Relaxed point defects in PoKBa5B3O9 (P63mc)

Each is one defect in a periodic cell, named by the atoms that it adds and removes. Nearby atoms may have rearranged, and its site needn't be the most stable one. Unless it was free, the lattice is the bulk crystal's, which may come from another functional.

One interstitial H atom (B18Ba30HK6O54Po6, atomic moments summing to 0.3 μB), loosely relaxed in r2SCAN:
115
Lattice="8.3355 4.8125 0 0 9.625 0 0 0 28.2179" pbc="T T T"
K 8.286 8.055 1.527
K 5.529 3.247 1.606
K 2.786 8.059 1.555
H 5.889 9.764 2.261
O 6.271 9.223 2.975
Ba 2.505 1.826 3.415
Ba 0.247 6.568 3.448
Ba 5.598 6.235 3.504
B 0.007 0.027 3.788
O 3.959 4.123 3.786
O 1.559 4.269 3.792
B 2.805 4.891 3.783
O 8.252 6.228 3.809
O 2.884 6.281 3.765
O 1.254 9.039 3.795
O 7.179 13.703 3.752
B 5.534 9.429 4.244
O 4.641 10.441 4.295
O 5.611 8.369 5.09
Ba 2.964 8.147 5.832
Ba 8.196 8.148 5.846
Ba 5.577 12.628 5.793
O 1.61 2.309 7.509
O 5.594 5.041 7.451
O 1.228 7.108 7.512
B 2.801 1.616 7.664
B 0.028 6.423 7.68
B 5.584 6.414 7.664
O 2.789 9.856 7.74
O 4.005 11.926 7.72
O 0.037 5.039 7.801
O 4.373 7.087 7.757
O 6.787 7.098 7.784
O 7.167 11.935 7.755
Ba 2.82 4.815 8.32
Ba 0.014 9.63 8.321
Ba 5.584 9.59 8.36
Ba 0.014 3.21 9.993
Ba 2.817 8.027 9.972
Ba 5.583 12.804 9.962
O 2.797 2.989 10.54
O 4.382 5.695 10.538
O 6.781 5.696 10.55
O 0.038 7.805 10.547
O 1.593 10.534 10.547
O 1.241 5.728 10.566
B 0.034 6.415 10.58
B 5.582 6.397 10.57
O 5.581 7.785 10.608
O 4.003 10.53 10.593
O 7.166 10.534 10.61
B 2.799 11.224 10.565
Ba 2.806 4.802 12.428
Ba 0.021 9.617 12.426
Ba 5.575 9.62 12.454
Po 0.03 3.198 14.075
Po 2.792 8.006 14.074
Po 5.584 12.836 14.077
K 0.019 6.408 15.768
K 5.574 6.413 15.774
K 2.797 11.223 15.767
Ba 0.01 3.204 17.535
Ba 2.788 8.019 17.534
Ba 5.569 12.83 17.536
O 2.787 3.427 17.887
B 2.786 4.809 17.883
O 1.588 5.5 17.907
O 3.982 5.503 17.882
O 7.147 5.501 17.91
O 0.008 8.239 17.888
O 5.563 8.239 17.887
B 0.009 9.622 17.884
B 5.565 9.622 17.88
O 1.206 10.314 17.88
O 4.368 10.314 17.9
O 6.763 10.313 17.881
Ba 2.776 1.602 19.801
Ba 5.554 6.417 19.804
Ba 8.332 11.229 19.802
O 1.181 2.517 21.685
O 4.337 2.519 21.717
B 5.537 3.212 21.714
O 5.537 4.597 21.714
O 1.557 7.33 21.722
O 3.957 7.329 21.684
O 7.117 7.328 21.716
B 2.758 8.023 21.713
B 8.317 8.021 21.712
O 2.757 9.408 21.706
O 8.316 9.407 21.707
O 6.736 12.144 21.684
Ba 2.758 4.815 22.376
Ba 8.317 4.816 22.372
Ba 5.541 9.623 22.367
Ba 2.761 1.61 23.976
Ba 5.54 6.418 23.978
Ba 8.316 11.228 23.981
B 5.537 3.211 24.599
O 1.186 3.905 24.587
O 4.334 3.906 24.604
O 6.741 3.906 24.588
O 2.759 6.634 24.594
O 8.319 6.632 24.593
B 2.758 8.023 24.596
B 8.319 8.022 24.596
O 1.556 8.718 24.602
O 3.962 8.718 24.575
O 7.115 8.716 24.59
O 5.537 11.446 24.582
Ba 5.539 9.618 26.446
Ba 2.754 4.817 26.468
Ba 8.313 4.815 26.472
Po 2.781 1.607 28.138
Po 5.53 6.416 28.131
Po 8.276 11.235 28.131
